Relaxed structures: Cmcm Nb2B3(010) on R-3m Bi2Te3(0001)

5 cells of Nb2B3(010) on 3 of Bi2Te3(0001), with [101] along [1-210]; the film is strained by +2.0% and −4.7% in the plane and +0.9% along its normal. The learned potential PET-MAD placed the film on the substrate, for up to three pairs of terminations. DFT then relaxed up to 6 Å on each side of the interface, with the rest of the substrate held and the rest of the film rigid, and the same atoms of each slab alone.

The interface (60 B, 18 Bi, 40 Nb and 27 Te atoms), relaxed in r2SCAN+rVV10:
145
Lattice="4.3932 0 0 -2.1966 11.4138 0 0 0 64" pbc="T T F"
Te 0.007 0.005 7.183
Te 2.204 3.81 7.183
Te 0.007 7.614 7.183
Bi 2.203 1.273 8.89
Bi 0.007 5.078 8.89
Bi 2.203 8.882 8.89
Te 0.003 2.54 10.955
Te 2.2 6.345 10.955
Te 0.003 10.149 10.955
Bi 0 0 12.991
Bi 2.197 3.805 12.991
Bi 0 7.609 12.991
Te 2.197 1.268 14.71
Te 0 5.073 14.71
Te 2.197 8.877 14.71
Te 0 2.536 17.722
Te 2.197 6.341 17.722
Te 0 10.146 17.722
Bi 0 0 19.442
Bi 2.197 3.805 19.442
Bi 0 7.609 19.442
Te 2.197 1.268 21.48
Te 0 5.073 21.48
Te 2.197 8.877 21.48
Bi 0 2.536 23.518
Bi 2.197 6.341 23.518
Bi 0 10.146 23.518
Te 0 0 25.237
Te 2.197 3.805 25.237
Te 0 7.609 25.237
Te 2.197 1.268 28.25
Te 0 5.073 28.25
Te 2.197 8.877 28.25
Bi 0 2.536 29.969
Bi 2.197 6.341 29.969
Bi 0 10.146 29.969
Te 0.004 0.003 31.799
Te -0.031 7.577 32.134
Te 2.233 3.803 32.176
Bi 0.105 5.28 33.853
Bi 0.959 10.319 34.435
Bi 1.018 1.077 34.455
Te 2.062 6.227 36.853
Te 2.088 2.22 37.197
Te -0.116 9.422 37.187
Nb -0.113 6.924 38.977
Nb 2.086 0.062 39.143
Nb -0.11 2.315 39.133
Nb 2.073 4.551 39.074
Nb 2.075 9.175 39.116
B 4.281 0.04 39.901
B -0.123 4.599 39.854
B 2.079 6.905 39.903
B 2.084 2.321 40.02
B -0.116 9.168 39.991
B 0.976 1.177 40.849
B 3.187 3.468 40.835
B 0.976 5.751 40.751
B -1.212 8.023 40.812
B 0.991 10.309 40.829
Nb 3.179 5.745 41.718
Nb 3.191 1.165 41.775
Nb 0.97 3.482 41.76
Nb 0.99 8.019 41.753
Nb -1.218 10.318 41.763
B 0.98 5.747 42.642
B 0.983 1.18 42.674
B 3.18 3.472 42.666
B -1.211 8.021 42.658
B 0.986 10.307 42.668
B 4.28 0.036 43.578
B 2.082 2.326 43.565
B -0.118 4.616 43.561
B 2.085 6.879 43.557
B -0.115 9.166 43.563
Nb 2.083 0.038 44.471
Nb -0.114 2.321 44.471
Nb 2.083 4.604 44.471
Nb -0.114 6.886 44.471
Nb 2.083 9.169 44.471
B 4.278 0.038 45.38
B 2.082 2.321 45.38
B -0.115 4.604 45.38
B 2.082 6.887 45.38
B -0.115 9.169 45.38
B 0.983 1.18 46.352
B 3.18 3.463 46.352
B 0.983 5.746 46.352
B -1.213 8.029 46.352
B 0.983 10.311 46.352
Nb 3.18 1.18 47.095
Nb 0.983 3.462 47.095
Nb 3.18 5.745 47.095
Nb 0.983 8.028 47.095
Nb -1.214 10.311 47.095
Nb 0.983 1.18 48.954
Nb 3.179 3.463 48.954
Nb 0.983 5.746 48.954
Nb -1.214 8.028 48.954
Nb 0.983 10.311 48.954
B 3.179 1.18 49.697
B 0.983 3.463 49.697
B 3.179 5.745 49.697
B 0.983 8.028 49.697
B -1.214 10.311 49.697
B 2.082 0.038 50.668
B -0.115 2.321 50.668
B 2.082 4.604 50.668
B -0.115 6.886 50.668
B 2.082 9.169 50.668
Nb 4.28 0.038 51.577
Nb 2.083 2.32 51.577
Nb -0.114 4.603 51.577
Nb 2.083 6.886 51.577
Nb -0.114 9.169 51.577
B 2.081 0.036 52.466
B -0.115 2.319 52.466
B 2.081 4.602 52.466
B -0.115 6.884 52.466
B 2.081 9.167 52.466
B 3.18 1.177 53.368
B 0.983 3.46 53.368
B 3.18 5.743 53.368
B 0.983 8.025 53.368
B -1.213 10.308 53.368
Nb 0.984 1.177 54.258
Nb 3.181 3.46 54.258
Nb 0.984 5.743 54.258
Nb -1.212 8.025 54.258
Nb 0.984 10.308 54.258
B 3.18 1.177 55.172
B 0.984 3.46 55.172
B 3.18 5.742 55.172
B 0.984 8.025 55.172
B -1.213 10.308 55.172
B 2.081 0.033 56.125
B -0.115 2.316 56.125
B 2.081 4.598 56.125
B -0.115 6.881 56.125
B 2.081 9.164 56.125
Nb 4.278 0.035 56.838
Nb 2.082 2.318 56.838
Nb -0.115 4.601 56.838
Nb 2.081 6.883 56.838
Nb -0.115 9.166 56.838

The strained slab of Cmcm Nb2B3(010) alone (60 B and 40 Nb atoms), relaxed in r2SCAN+rVV10:
100
Lattice="4.3932 0 0 -2.1966 11.4138 0 0 0 30.72" pbc="T T F"
Nb 2.089 0.033 6.504
Nb -0.107 2.316 6.504
Nb 2.089 4.598 6.504
Nb -0.107 6.881 6.504
Nb 2.089 9.164 6.504
B 4.286 0.033 7.21
B 2.089 2.316 7.21
B -0.107 4.598 7.21
B 2.089 6.881 7.21
B -0.107 9.164 7.21
B 0.991 1.174 8.142
B 3.188 3.457 8.142
B 0.991 5.74 8.141
B -1.206 8.023 8.142
B 0.991 10.305 8.141
Nb 3.188 1.174 9.091
Nb 0.991 3.457 9.091
Nb 3.188 5.74 9.09
Nb 0.991 8.023 9.091
Nb -1.205 10.306 9.091
B 0.991 1.174 9.994
B 3.188 3.457 9.994
B 0.991 5.74 9.994
B -1.206 8.023 9.994
B 0.991 10.305 9.994
B 4.286 0.033 10.895
B 2.089 2.316 10.895
B -0.107 4.598 10.895
B 2.089 6.881 10.895
B -0.107 9.164 10.895
Nb 2.09 0.033 11.807
Nb -0.107 2.316 11.807
Nb 2.09 4.598 11.807
Nb -0.107 6.881 11.807
Nb 2.09 9.164 11.807
B 4.285 0.033 12.717
B 2.088 2.316 12.717
B -0.108 4.599 12.717
B 2.088 6.881 12.717
B -0.108 9.164 12.717
B 0.99 1.175 13.688
B 3.187 3.458 13.688
B 0.99 5.741 13.688
B -1.207 8.024 13.688
B 0.99 10.306 13.688
Nb 3.187 1.175 14.431
Nb 0.99 3.457 14.431
Nb 3.186 5.74 14.431
Nb 0.99 8.023 14.431
Nb -1.207 10.306 14.431
Nb 0.989 1.175 16.291
Nb 3.186 3.458 16.291
Nb 0.989 5.74 16.291
Nb -1.207 8.023 16.291
Nb 0.989 10.306 16.291
B 3.186 1.175 17.033
B 0.989 3.458 17.033
B 3.186 5.74 17.033
B 0.989 8.023 17.033
B -1.207 10.306 17.033
B 2.089 0.033 18.004
B -0.108 2.316 18.004
B 2.089 4.598 18.004
B -0.108 6.881 18.004
B 2.089 9.164 18.004
Nb 4.286 0.033 18.913
Nb 2.09 2.315 18.913
Nb -0.107 4.598 18.913
Nb 2.09 6.881 18.913
Nb -0.107 9.164 18.913
B 2.088 0.031 19.802
B -0.108 2.314 19.802
B 2.088 4.597 19.802
B -0.108 6.879 19.802
B 2.088 9.162 19.802
B 3.187 1.172 20.704
B 0.99 3.455 20.704
B 3.187 5.738 20.704
B 0.99 8.02 20.704
B -1.207 10.303 20.704
Nb 0.991 1.172 21.594
Nb 3.188 3.455 21.594
Nb 0.991 5.738 21.594
Nb -1.205 8.02 21.594
Nb 0.991 10.303 21.594
B 3.187 1.172 22.508
B 0.991 3.455 22.508
B 3.187 5.737 22.508
B 0.99 8.02 22.508
B -1.206 10.303 22.508
B 2.088 0.028 23.461
B -0.109 2.31 23.461
B 2.088 4.593 23.461
B -0.109 6.876 23.461
B 2.088 9.159 23.461
Nb 4.285 0.03 24.174
Nb 2.088 2.313 24.174
Nb -0.108 4.596 24.174
Nb 2.088 6.878 24.174
Nb -0.108 9.161 24.174
